Relaxed structures from a DFT study of interstitial H in a stack of amorphous Al2O3 between Mo(110) electrodes with 6.2 more O per nm²

They can include metastable forms and reference structures, such as a clean host or a free molecule. Learned potentials proposed many of the starting structures, and made any amorphous part.

A periodic cell (Al66HMo80O113), relaxed in r2SCAN:
260
Lattice="10.3305 0 0 -0.961 10.8722 0 -0.2995 -0.2662 28.168" pbc="T T T"
Mo 1.605 2.462 0.021
Mo 9.366 2.981 0.032
Mo 6.491 3.83 0.02
Mo 4.064 4.532 0.027
Mo 8.79 5.834 0.041
Mo 0.963 7.816 -0.001
Mo 6.874 1.13 0.122
Mo 4.243 1.688 0.126
Mo 1.049 5.282 0.108
Mo 3.415 9.954 0.071
Mo 0.816 10.626 0.106
Mo 3.562 7.252 0.193
Mo -0.465 9.58 2.138
Mo 7.253 10.189 2.142
Mo 2.927 0.731 2.231
Mo 7.93 2.033 2.225
Mo 2.662 3.458 2.194
Mo 7.674 4.803 2.194
Mo 2.408 6.164 2.235
Mo -0.241 6.897 2.233
Mo 7.438 7.537 2.18
Mo 4.822 8.185 2.206
Mo 0.278 1.411 2.26
Mo 5.304 2.737 2.267
Mo -0.011 4.097 2.263
Mo 5.054 5.461 2.26
Mo 2.138 8.895 2.281
Mo 4.607 10.84 2.265
Mo 9.386 0.385 4.429
Mo 6.267 6.505 4.422
Mo 0.97 7.886 4.433
Mo 8.647 8.567 4.444
Mo 6.782 1.059 4.479
Mo 4.122 1.733 4.482
Mo 1.472 2.423 4.458
Mo 9.146 3.131 4.46
Mo 6.522 3.759 4.469
Mo 3.868 4.456 4.453
Mo 1.206 5.177 4.462
Mo 8.893 5.837 4.473
Mo 3.618 7.191 4.46
Mo 6.025 9.229 4.47
Mo 3.402 9.895 4.475
Mo 0.733 10.579 4.47
Mo 5.032 5.441 6.629
Mo 7.452 7.571 6.63
Mo 2.942 0.693 6.734
Mo 0.265 1.433 6.667
Mo 7.96 2.043 6.716
Mo 5.346 2.699 6.705
Mo 2.664 3.425 6.654
Mo -0.003 4.128 6.703
Mo 7.676 4.81 6.686
Mo 2.402 6.145 6.658
Mo -0.27 6.876 6.725
Mo 4.826 8.147 6.712
Mo 2.176 8.848 6.72
Mo -0.477 9.605 6.66
Mo 7.207 10.253 6.749
Mo 5.592 -0.047 6.799
Mo 8.782 5.978 8.758
Mo 6.088 6.229 8.782
Mo 0.93 8 8.828
Mo 9.65 0.532 8.871
Mo 4.169 1.64 8.884
Mo 1.543 2.391 8.901
Mo 9.187 3.337 8.903
Mo 6.619 3.604 8.927
Mo 3.892 4.271 8.868
Mo 1.316 5.153 8.852
Mo 6.006 8.815 8.944
Mo 8.68 8.82 8.927
Mo 0.906 10.541 8.92
Mo 3.48 9.722 8.988
Mo 6.839 1.136 9.137
Mo 3.522 7.103 9.062
O 7.477 7.352 10.039
O -0.335 5.001 10.125
O 7.186 10.253 10.165
O 5.004 0.347 10.283
O -0.089 2.167 10.288
O 2.265 3.898 10.252
O 4.548 5.707 10.27
O 1.684 6.692 10.258
O 2.59 1.348 10.413
O 4.504 8.485 10.547
O 6.529 4.217 10.966
O 7.289 1.5 11.414
Al 0.201 6.453 11.376
Al 3.699 0.274 11.596
Al 2.763 2.929 11.648
Al 8.152 0.036 11.841
Al 5.241 5.1 11.818
Al 7.579 7.125 11.781
Al -0.074 2.129 12.055
Al 7.307 3.097 12.062
O 8.894 6.091 12.147
O 0.379 8.088 12.219
O 9.869 0.395 12.276
O 4.068 1.899 12.263
O 5.895 6.738 12.308
O 1.276 10.348 12.335
Al 4.587 8.096 12.354
O 7.979 8.757 12.409
Al -0.454 9.693 12.387
O 9 3.296 12.572
O 3.685 4.422 12.609
O 0.875 5.424 12.692
O 3.69 9.823 12.686
O 3.087 7.232 12.787
O 1.436 2.639 12.869
Al 1.965 8.728 12.856
O 6.094 3.801 13.331
Al 2.497 5.628 13.328
Al 9.569 4.841 13.369
O 6.491 10.585 13.466
Al 4.658 2.689 13.691
Al 7.121 9.011 13.932
Al 4.734 10.527 14.051
O 5.328 8.556 14.159
O -0.732 9.683 14.322
O 5.626 1.398 14.358
O 8.177 5.318 14.447
O 1.748 8.619 14.586
H -0.855 10.59 14.629
Al 1.735 3.146 14.719
O 0.084 4.019 14.802
O 3.377 2.449 14.915
Al 6.79 4.287 14.931
O 2.272 5.011 14.992
O 7.493 7.91 15.2
O 7.995 3.002 15.447
O -0.143 6.91 15.434
Al 8.467 6.523 15.641
Al 0.21 8.659 15.557
O 3.731 10.449 15.562
O 5.913 5.799 15.669
Al 5.674 7.631 15.836
Al 2.861 9.014 15.894
Al 4.698 1.484 15.99
O 5.565 3.353 16.13
Al 0.851 5.523 16.087
O 0.946 2.225 16.191
Al 9.613 3.13 16.253
O 3.918 7.688 16.328
Al 7.127 2.598 16.941
O 1.429 9.272 16.856
O 9.293 9.118 17
O 6.176 1.099 17.111
O -0.415 4.683 17.142
O 6.36 9.097 17.055
Al 5.596 4.91 17.242
O 1.74 6.365 17.425
O 8.155 6.632 17.358
O 3.487 1.354 17.475
O 8.785 2.096 17.604
Al 1.751 1.699 17.658
Al 7.85 8.345 17.67
O 7.151 4.212 17.806
Al 3.575 6.679 17.771
O 3.9 4.815 17.942
Al 5.709 10.487 17.941
O 5.465 6.659 18.053
Al 0.271 9.564 18.075
Al 8.703 5.211 18.508
O 1.151 0.332 18.621
O 4.186 9.898 18.596
Al 4.167 0.478 18.861
O 1.688 2.978 18.915
Al 1.134 6.786 19.064
O 7.578 0.318 19.322
Al 8.502 1.938 19.344
Al 2.985 4.145 19.26
O 2.972 7.57 19.258
O 0.338 8.488 19.43
O -0.506 6.312 19.517
O 7.614 8.192 19.469
Al 6.294 6.863 19.605
O 9.269 3.755 19.704
O 7.459 5.634 19.899
O 2.147 10.332 19.885
O 5.111 1.336 19.993
O 2.063 5.467 20.023
Al 0.463 3.056 20.202
Al 3.374 9.088 20.17
O -0.314 1.416 20.343
O 7.159 2.73 20.285
Al 9.197 7.841 20.385
Al 1.489 -0.067 20.48
O 3.801 3.491 20.667
O 4.943 6.623 20.722
Al 6.488 0.387 20.813
Al 7.728 4.289 20.951
Al 3.171 6.538 20.957
Al 5.452 2.788 21.057
O 4.753 9.642 21.166
O -0.815 9.818 21.276
O 2.613 8.084 21.671
O 2.036 0.86 21.821
O 1.107 3.553 21.802
Al 9.502 0.474 21.851
O 6.105 4.376 21.869
O 6.931 10.549 21.932
O 6.052 1.52 22.221
Al 2.895 3.789 22.234
O 9.062 7.526 22.177
O 8.867 4.705 22.28
O 8.919 2.109 22.442
O 3.455 5.481 22.397
Al 5.315 5.908 22.426
Al 5.871 9.191 22.474
O 6.249 7.483 22.676
Al -0.36 3.463 22.835
Al -0.992 9.146 23.13
Al 3.019 0.885 23.23
Al 7.389 1.942 23.241
O 3.686 2.579 23.236
Al 8.913 6.133 23.288
Al 2.205 8.521 23.336
O -0.1 0.119 23.473
O 2.83 10.156 23.659
O 0.507 8.549 23.862
O 5.347 9.227 24.18
O 7.115 3.312 24.307
O 0.026 5.772 24.273
O 5.139 5.891 24.323
O 7.916 8.988 24.318
O 0.145 3.007 24.414
O 7.598 6.138 24.439
O 7.403 0.854 24.613
O 2.508 7.288 24.592
Al 6.594 7.687 24.564
Al 0.482 1.244 24.756
O 2.212 1.305 24.768
O 2.558 4.32 24.848
Al 4.112 10.252 24.963
Al 6.444 4.798 25.062
Al 3.486 5.856 25.058
Al 3.54 2.673 25.176
Al 0.683 7.254 25.209
O 4.849 1.124 25.271
Al 7.513 10.492 25.262
Al 0.818 4.448 25.359
Al 6.298 2.143 25.483
O 5.121 3.563 25.705
O 9.902 0.406 25.996
O 1.184 5.967 26.446
O 6.568 7.753 26.45
O -0.389 8.074 26.448
O 4.101 9.425 26.504
O 6.999 5.004 26.814
O 4.044 5.893 26.769
O 7.279 2.324 26.949
O 0.324 3.497 26.855
O 6.733 10.424 26.913
O 2.962 2.658 26.963
Mo 8.356 7.945 27.886
Mo 5.854 6.378 27.976
Mo 5.652 8.943 27.984
Mo 9.35 0.278 28.086

A periodic cell (Al66HMo80O113), relaxed in r2SCAN:
260
Lattice="10.3305 0 0 -0.961 10.8722 0 -0.2995 -0.2662 28.168" pbc="T T T"
Mo 1.625 2.474 0.024
Mo 9.384 2.992 0.033
Mo 6.508 3.834 0.018
Mo 4.094 4.531 0.004
Mo 8.808 5.839 0.042
Mo 6.904 1.133 0.128
Mo 4.268 1.698 0.122
Mo 1.068 5.292 0.11
Mo 3.441 9.961 0.062
Mo 0.845 10.636 0.106
Mo 3.587 7.268 0.188
Mo -0.435 9.598 2.135
Mo 7.283 10.206 2.146
Mo 2.957 0.749 2.229
Mo 7.959 2.053 2.226
Mo 2.691 3.475 2.189
Mo 7.7 4.823 2.197
Mo 2.439 6.182 2.232
Mo -0.21 6.916 2.232
Mo 7.465 7.554 2.179
Mo 4.849 8.204 2.205
Mo 5.597 -0.015 2.263
Mo 0.307 1.433 2.261
Mo 5.332 2.755 2.265
Mo 0.016 4.119 2.265
Mo 5.08 5.477 2.254
Mo 2.169 8.912 2.281
Mo 9.422 0.415 4.422
Mo 6.302 6.532 4.423
Mo 1.007 7.913 4.432
Mo 8.687 8.592 4.441
Mo 6.813 1.091 4.474
Mo 4.162 1.761 4.48
Mo 1.51 2.455 4.457
Mo 9.182 3.163 4.461
Mo 6.555 3.787 4.47
Mo 3.906 4.484 4.451
Mo 1.243 5.208 4.468
Mo 8.932 5.865 4.476
Mo 3.651 7.217 4.46
Mo 6.06 9.254 4.47
Mo 3.435 9.925 4.477
Mo 0.772 10.607 4.463
Mo 5.075 5.471 6.631
Mo 7.502 7.605 6.633
Mo -0.44 9.638 6.644
Mo 2.976 0.742 6.743
Mo 0.315 1.476 6.654
Mo 8.011 2.086 6.707
Mo 5.387 2.73 6.712
Mo 2.71 3.468 6.66
Mo 0.04 4.173 6.717
Mo 7.721 4.844 6.693
Mo 2.438 6.174 6.662
Mo -0.224 6.911 6.73
Mo 4.858 8.18 6.716
Mo 2.211 8.893 6.722
Mo 7.249 10.288 6.722
Mo 5.632 -0.009 6.801
Mo 9.709 0.607 8.848
Mo 8.825 6.037 8.78
Mo 6.147 6.26 8.786
Mo 0.972 8.067 8.818
Mo 4.219 1.673 8.917
Mo 1.593 2.47 8.913
Mo 9.242 3.381 8.916
Mo 6.658 3.643 8.939
Mo 3.926 4.322 8.884
Mo 1.357 5.202 8.899
Mo 6.034 8.837 8.919
Mo 8.706 8.855 8.902
Mo 0.942 10.636 8.918
Mo 3.563 7.135 9.042
Mo 3.518 9.795 8.989
Mo 6.939 1.19 9.113
O 7.488 7.392 10.043
O 7.332 10.322 9.984
O 5.24 0.429 10.203
O -0.307 5.074 10.165
O 4.626 5.764 10.238
O 2.621 1.393 10.314
O -0.047 2.192 10.287
O 2.341 3.915 10.279
O 1.699 6.795 10.293
O 4.43 8.489 10.351
O 6.551 4.243 10.955
Al 0.206 6.559 11.376
O 7.374 1.426 11.464
Al 2.907 2.838 11.651
Al 5.271 5.183 11.849
Al 7.21 10.61 11.801
Al 7.555 7.292 11.851
Al 7.355 3.085 12.035
Al 5.272 0.372 12.062
Al -0.053 2.127 12.067
O 5.631 9.932 12.15
O 4.343 1.99 12.191
O 8.934 6.29 12.204
O 0.456 8.457 12.183
O 8.031 8.936 12.172
O 9.914 0.395 12.296
O 5.904 6.848 12.342
O 3.233 9.815 12.374
O 9.054 3.376 12.523
O 3.724 4.47 12.547
Al 4.717 8.401 12.487
O 0.897 5.604 12.736
Al -0.807 9.605 12.73
O 1.502 2.627 12.835
O 3.235 7.203 12.763
Al 2.114 8.594 12.756
O 6.196 3.786 13.306
Al 2.583 5.624 13.308
Al 9.585 4.924 13.375
O 5.856 1.004 13.752
Al 4.896 2.539 13.822
H 7.191 10.397 13.967
O 5.03 8.738 14.391
O 8.186 5.369 14.477
O 1.911 8.672 14.481
O -0.768 9.623 14.523
Al 1.774 3.104 14.682
Al 5.393 10.497 14.694
O 3.375 2.237 14.83
O 0.1 4.053 14.789
Al 6.824 4.291 14.925
O 2.315 4.946 14.968
O 7.431 7.994 15.226
Al 0.404 8.585 15.327
O 8.012 2.979 15.402
O -0.129 6.91 15.434
Al 7.921 9.733 15.39
Al 8.436 6.62 15.643
O 5.539 3.013 15.662
O 5.865 5.76 15.708
O 3.779 10.648 15.723
Al 5.63 7.671 15.775
Al 2.968 9.105 15.846
O 7.527 -0.103 16.073
Al 0.844 5.458 16.061
Al 4.464 1.544 16.188
O 0.927 2.248 16.179
Al 9.592 3.126 16.236
O 3.853 7.673 16.386
O 1.314 9.266 16.722
Al 7.074 2.462 16.845
O 8.894 9.318 17.054
O -0.427 4.652 17.158
Al 5.542 4.994 17.319
O 6.171 8.714 17.302
O 1.687 6.316 17.424
O 8.194 6.594 17.399
O 5.854 1.284 17.453
O 3.323 1.413 17.568
O 8.743 2.088 17.581
O 6.971 4.077 17.644
Al 1.603 1.704 17.7
Al 5.723 10.465 17.743
O 3.813 4.691 17.819
Al 3.499 6.645 17.776
Al 7.724 8.225 17.872
Al 0.099 9.586 17.916
O 5.33 6.505 18.241
Al 8.754 5.2 18.546
O 4.195 9.894 18.541
O 1.048 0.3 18.604
Al 4.27 0.528 18.796
O 1.595 2.979 18.94
Al 1.1 6.789 19.053
Al 2.945 4.105 19.223
O 7.542 0.255 19.251
Al 8.434 1.866 19.304
O 2.909 7.559 19.257
O 0.223 8.491 19.261
O -0.506 6.296 19.624
O 7.566 8.08 19.641
O 9.217 3.739 19.699
Al 6.238 6.778 19.715
O 7.395 5.503 19.822
O 2.156 10.331 19.785
O 2.065 5.447 20.005
O 5.046 1.268 20.119
Al 3.388 9.104 20.063
Al 0.39 3.019 20.218
O 9.937 1.392 20.33
O 7.135 2.65 20.311
Al 1.52 -0.152 20.411
Al 9.212 7.873 20.444
O 3.787 3.478 20.636
Al 6.486 0.338 20.78
O 4.889 6.612 20.815
Al 7.705 4.22 20.942
Al 3.117 6.531 20.981
Al 5.42 2.728 21.107
O 4.75 9.582 21.134
O -0.795 9.746 21.254
O 2.545 8.077 21.663
Al 9.506 0.434 21.828
O 2.002 0.791 21.784
O 1.073 3.518 21.802
O 6.082 4.339 21.88
O 6.942 10.493 21.905
Al 2.868 3.766 22.182
O 9.074 7.504 22.228
O 6.064 1.46 22.263
O 8.838 4.67 22.289
O 3.4 5.45 22.424
Al 5.864 9.141 22.438
O 8.93 2.066 22.474
Al 5.278 5.864 22.458
O 6.267 7.438 22.696
Al -0.378 3.438 22.851
Al 3.009 0.862 23.178
O 3.673 2.562 23.195
Al -0.985 9.118 23.154
Al 7.395 1.905 23.257
Al 8.901 6.098 23.302
Al 2.205 8.516 23.33
O -0.101 0.083 23.462
O 2.84 10.151 23.648
O 0.516 8.55 23.892
O 5.353 9.202 24.158
O 7.113 3.288 24.319
O 0.023 5.751 24.288
O 5.129 5.845 24.33
O 0.148 2.99 24.428
O 7.934 8.968 24.352
O 7.598 6.118 24.467
O 7.405 0.828 24.642
O 2.513 7.278 24.593
Al 6.609 7.683 24.561
Al 0.493 1.222 24.732
O 2.222 1.287 24.735
O 2.563 4.293 24.881
Al 4.134 10.254 24.933
Al 6.449 4.78 25.069
Al 3.478 5.837 25.053
Al 3.543 2.646 25.157
Al 0.691 7.244 25.206
O 4.851 1.124 25.273
Al 7.538 10.479 25.269
Al 0.824 4.433 25.36
Al 6.306 2.128 25.497
O 5.129 3.549 25.742
O 9.931 0.397 25.997
O 1.199 5.968 26.454
O 6.577 7.754 26.457
O -0.379 8.066 26.456
O 4.134 9.453 26.498
O 7.014 5.004 26.824
O 4.053 5.897 26.768
O 0.332 3.504 26.867
O 6.771 10.422 26.93
O 7.303 2.326 26.954
O 2.968 2.642 26.959
Mo 8.373 7.948 27.886
Mo 5.871 6.385 27.976
Mo 5.671 8.952 27.985
Mo 9.379 0.293 28.085
Mo 0.684 7.56 28.164

A periodic cell (Al66Mo80O113), relaxed in r2SCAN:
259
Lattice="10.3305 0 0 -0.961 10.8722 0 -0.2995 -0.2662 28.168" pbc="T T T"
Mo 1.592 2.464 0.021
Mo 9.355 2.991 0.029
Mo 4.059 4.544 0.001
Mo 8.786 5.836 0.047
Mo 0.956 7.819 0.005
Mo 6.875 1.13 0.113
Mo 4.234 1.685 0.112
Mo 1.035 5.28 0.112
Mo 3.408 9.961 0.065
Mo 0.803 10.625 0.089
Mo 3.56 7.256 0.181
Mo -0.473 9.59 2.132
Mo 7.245 10.193 2.138
Mo 2.918 0.737 2.223
Mo 7.92 2.042 2.215
Mo 5.298 2.748 2.25
Mo 2.655 3.46 2.185
Mo 7.665 4.816 2.188
Mo 5.044 5.463 2.244
Mo 2.401 6.167 2.227
Mo -0.249 6.906 2.234
Mo 7.427 7.545 2.177
Mo 4.812 8.189 2.198
Mo 0.269 1.417 2.253
Mo -0.024 4.104 2.262
Mo 2.129 8.902 2.269
Mo 4.599 10.846 2.255
Mo 9.374 0.394 4.42
Mo 1.457 2.433 4.448
Mo 3.86 4.464 4.439
Mo 6.256 6.511 4.414
Mo 0.957 7.893 4.427
Mo 8.636 8.574 4.439
Mo 6.776 1.066 4.466
Mo 4.112 1.734 4.47
Mo 9.134 3.14 4.454
Mo 6.509 3.762 4.462
Mo 1.195 5.187 4.456
Mo 8.88 5.844 4.47
Mo 3.606 7.199 4.452
Mo 6.015 9.234 4.463
Mo 3.393 9.899 4.463
Mo 0.722 10.584 4.46
Mo 2.647 3.432 6.629
Mo 5.019 5.442 6.618
Mo 7.433 7.576 6.624
Mo 2.935 0.721 6.688
Mo 0.249 1.437 6.667
Mo 7.949 2.045 6.715
Mo 5.342 2.705 6.689
Mo -0.021 4.136 6.699
Mo 7.663 4.822 6.682
Mo 2.383 6.151 6.652
Mo -0.285 6.885 6.721
Mo 4.812 8.142 6.705
Mo 2.159 8.856 6.716
Mo -0.501 9.615 6.653
Mo 7.193 10.257 6.743
Mo 5.583 -0.05 6.784
Mo 4.134 1.646 8.835
Mo 3.883 4.292 8.847
Mo 1.301 5.159 8.841
Mo 8.741 5.996 8.756
Mo 6.083 6.221 8.785
Mo 0.925 8.014 8.818
Mo 9.637 0.573 8.9
Mo 1.537 2.423 8.892
Mo 9.164 3.35 8.906
Mo 6.594 3.587 8.944
Mo 5.99 8.802 8.95
Mo 8.642 8.85 8.927
Mo 3.472 9.718 8.943
Mo 0.875 10.59 8.916
Mo 3.519 7.108 9.07
Mo 6.87 1.108 9.153
O 7.429 7.364 10.046
O -0.367 5.017 10.105
O 7.174 10.257 10.087
O 5.033 0.376 10.181
O 2.275 3.908 10.229
O 4.567 5.688 10.241
O 1.646 6.684 10.227
O 2.622 1.383 10.338
O -0.083 2.227 10.268
O 4.406 8.479 10.479
O 6.446 4.079 10.97
Al 0.102 6.449 11.339
O 7.316 1.351 11.475
Al -0.105 9.893 11.475
Al 4.046 0.273 11.695
Al 2.768 2.94 11.654
Al 5.224 5.079 11.842
Al 7.474 7.201 11.847
Al 7.234 10.697 11.932
O 0.254 8.167 11.985
O 9.983 0.319 12.059
Al -0.096 2.096 12.052
Al 7.263 2.979 12.094
O 8.808 6.13 12.125
O 1.595 10.236 12.119
O 4.138 1.964 12.226
O 5.803 6.726 12.304
O 7.678 8.87 12.321
O 8.967 3.278 12.531
Al 4.59 8.184 12.48
O 3.627 4.468 12.56
O 4.149 10.026 12.587
O 0.813 5.499 12.681
O 3.01 7.292 12.709
O 1.432 2.627 12.826
Al 1.747 8.595 12.849
O 6.072 3.813 13.336
Al 2.458 5.661 13.306
Al 9.524 4.832 13.364
Al 4.697 2.655 13.736
O 6.751 10.627 13.744
Al 7.908 9.309 14.082
O 5.086 8.559 14.218
Al 4.965 10.476 14.162
O 5.68 1.385 14.377
O 8.169 5.336 14.44
O -0.775 9.615 14.401
O 1.747 8.609 14.561
Al 1.726 3.142 14.725
O 0.061 3.966 14.742
O 3.375 2.434 14.889
Al 6.78 4.319 14.944
O 2.233 5.029 14.965
O 7.449 7.926 15.074
O 7.987 3.034 15.45
O -0.141 6.927 15.454
Al 0.175 8.729 15.526
Al 8.449 6.586 15.603
O 3.752 10.467 15.584
O 5.909 5.826 15.675
Al 5.672 7.691 15.677
Al 2.888 9.004 15.852
Al 4.707 1.441 15.997
O 5.562 3.369 16.124
Al 0.85 5.568 16.111
O 0.976 2.279 16.226
Al 9.62 3.129 16.234
O 3.936 7.694 16.371
O 1.44 9.277 16.835
Al 7.123 2.611 16.935
O 6.372 9.089 17.046
O 6.184 1.107 17.134
O -0.404 4.683 17.127
O 9.28 9.073 17.095
Al 5.598 4.935 17.25
O 8.122 6.623 17.329
O 3.501 1.352 17.483
O 1.756 6.372 17.452
O 8.787 2.107 17.599
Al 1.764 1.687 17.67
Al 7.824 8.325 17.703
O 7.142 4.208 17.829
Al 3.602 6.687 17.785
O 3.888 4.804 17.928
Al 5.733 10.477 17.929
O 5.455 6.615 18.133
Al 0.29 9.547 18.071
Al 8.704 5.221 18.476
O 4.224 9.896 18.623
O 1.188 0.314 18.652
Al 4.199 0.479 18.857
O 1.705 2.966 18.935
Al 1.16 6.804 19.08
O 7.593 0.309 19.326
Al 8.507 1.926 19.329
Al 2.989 4.149 19.253
O 2.989 7.563 19.293
O -0.498 6.349 19.474
O 7.604 8.183 19.506
O 0.381 8.533 19.498
Al 6.3 6.847 19.64
O 9.285 3.779 19.71
O 7.49 5.641 19.919
O 2.208 10.346 19.922
O 5.137 1.35 19.987
O 2.07 5.464 20.052
Al 0.466 3.046 20.192
Al 3.414 9.088 20.167
O -0.334 1.426 20.345
O 7.194 2.717 20.31
Al 9.203 7.838 20.38
Al 1.528 -0.145 20.483
O 3.825 3.501 20.667
Al 6.499 0.389 20.807
O 4.954 6.627 20.773
Al 7.774 4.284 20.941
Al 5.482 2.797 21.04
Al 3.18 6.538 20.979
O 4.772 9.643 21.187
O -0.823 9.82 21.311
O 2.633 8.083 21.7
Al 9.516 0.482 21.85
O 2.013 0.811 21.847
O 1.125 3.53 21.802
O 6.135 4.375 21.874
O 6.938 10.566 21.956
O 6.04 1.524 22.229
Al 2.911 3.783 22.21
O 9.084 7.52 22.185
O 8.893 4.701 22.298
O 3.461 5.472 22.433
Al 5.336 5.899 22.434
O 8.932 2.109 22.47
Al 5.889 9.194 22.481
O 6.27 7.485 22.708
Al -0.336 3.453 22.83
Al -0.981 9.148 23.124
Al 3.015 0.88 23.236
Al 7.386 1.944 23.231
O 3.669 2.584 23.261
Al 8.928 6.133 23.293
Al 2.217 8.531 23.347
O -0.129 0.121 23.508
O 2.846 10.164 23.682
O 0.518 8.568 23.88
O 5.375 9.238 24.199
O 7.093 3.312 24.312
O 0.038 5.792 24.3
O 5.157 5.874 24.333
O 7.942 8.979 24.337
O 0.161 3.021 24.422
O 7.62 6.137 24.459
O 7.403 0.864 24.619
O 2.513 7.299 24.615
Al 6.621 7.693 24.567
Al 0.486 1.254 24.758
O 2.216 1.296 24.787
O 2.564 4.33 24.902
Al 3.499 5.862 25.035
Al 4.133 10.261 24.966
Al 6.462 4.804 25.068
Al 3.532 2.674 25.183
Al 0.687 7.277 25.217
Al 7.538 10.505 25.234
O 4.852 1.128 25.311
Al 0.82 4.463 25.363
Al 6.306 2.142 25.483
O 5.132 3.563 25.777
O 9.909 0.425 26.017
O 1.169 5.996 26.484
O 6.577 7.754 26.462
O -0.389 8.102 26.465
O 4.107 9.428 26.511
O 7.012 5.014 26.825
O 4.047 5.908 26.762
O 7.292 2.325 26.948
O 0.316 3.507 26.86
O 6.743 10.425 26.903
O 2.945 2.657 26.971
Mo 8.354 7.961 27.891
Mo 5.853 6.388 27.974
Mo 5.656 8.952 27.979
Mo 9.34 0.287 28.08
Mo 6.171 3.558 28.16
